Relaxed structures from a DFT study of Ir3Si (I4/mcm)

They can include metastable forms and reference structures, such as a clean host or a free molecule. Learned potentials proposed many of the starting structures, and made any amorphous part.

A crystal (Ir3Si), relaxed in rev-vdW-DF2:
{"group": "I4/mcm", "cell": {"a": 5.264, "c": 8.02}, "sites": [["Ir", "4a", 0, 0, 0.25], ["Ir", "8h", 0.1843, 0.3157, 0], ["Si", "4b", 0, 0.5, 0.25]]}
